Ag2SnCl6 (R-3)

Ag2SnCl6 was derived from Ag2ZrCl6 (R-3; itself a constructed crystal) by replacing Zr by Sn.

How was it computed?
We optimised the atoms and lattice with plane-wave r2SCAN+D3(BJ) in VASP, keeping the symmetry. We then ran G0W0@r2SCAN (VASP) on the result. For comparison we relaxed it with rev-vdW-DF2 (VASP).

Computing times, on virtual CPUs of a shared Intel Xeon server
Method | k-points | One run
r2SCAN+D3(BJ) (VASP) | 5×5×5 | not given
r2SCAN+D3(BJ) (GPAW) | 5×5×5 | 7.9 min on 2 CPUs
rev-vdW-DF2 (VASP) | 5×5×5 | not given
r2SCAN (GPAW) | 5×5×5 | 6.8 min on 2 CPUs
RS-DDH (VASP) | 3×3×3 | not given
HSE06+D3(BJ) (VASP) | 3×3×3 | not given
G0W0@r2SCAN (VASP) | 2×2×2 | not given
evGW@r2SCAN (VASP) | 2×2×2 | not given
One run is the wall time to compute the 9-atom cell from scratch, at fixed geometry with those k-points, plus any analysis of its bands, orbitals and charges, which differs between methods. One run of RS-DDH (VASP) leaves out the run for its permittivity. Semilocal runs correct the energies, forces and stresses of HSE06+D3(BJ) (VASP) for a coarse k-mesh, and a single run's time leaves them out.

An atom moved by 1.5 Å as the cell relaxed, so its bonds may not be those that it was built with. The G0W0@r2SCAN gap is rough, as its basis and k-mesh aren't fully converged.

Where are the atoms?
data_Ag2SnCl6
_symmetry_space_group_name_H-M 'R-3'
_symmetry_Int_Tables_number 148
_cell_length_a 6.644
_cell_length_b 6.644
_cell_length_c 16.941
_cell_angle_alpha 90
_cell_angle_beta 90
_cell_angle_gamma 120
loop_
_atom_site_label
_atom_site_fract_x
_atom_site_fract_y
_atom_site_fract_z
Cl1 0.0323 0.3172 0.0834
Sn1 0 0 0
Ag1 0 0 0.3029

What does the calculation predict?
Property | r2SCAN+D3(BJ) | G0W0@r2SCAN | rev-vdW-DF2
Band gap (eV) | 2.25 | 4.03 | 1.55
Formation energy (eV/atom) | −0.958 | n/a | −0.858
Volume per atom (Å³) | 23.99 | n/a | 24.18
Bulk modulus (GPa) | 20 | n/a | 19

In r2SCAN+D3(BJ) the gap is indirect; the valence edge is mainly Ag d and Cl p; the conduction edge is mainly Sn s and Cl p. evGW@r2SCAN tends to overestimate gaps. The self-consistent evGW@r2SCAN in the program VASP gives a band gap of 4.76 eV.

What is known of its stability?
At 0 K, rev-vdW-DF2 finds no imaginary vibration at the zone centre.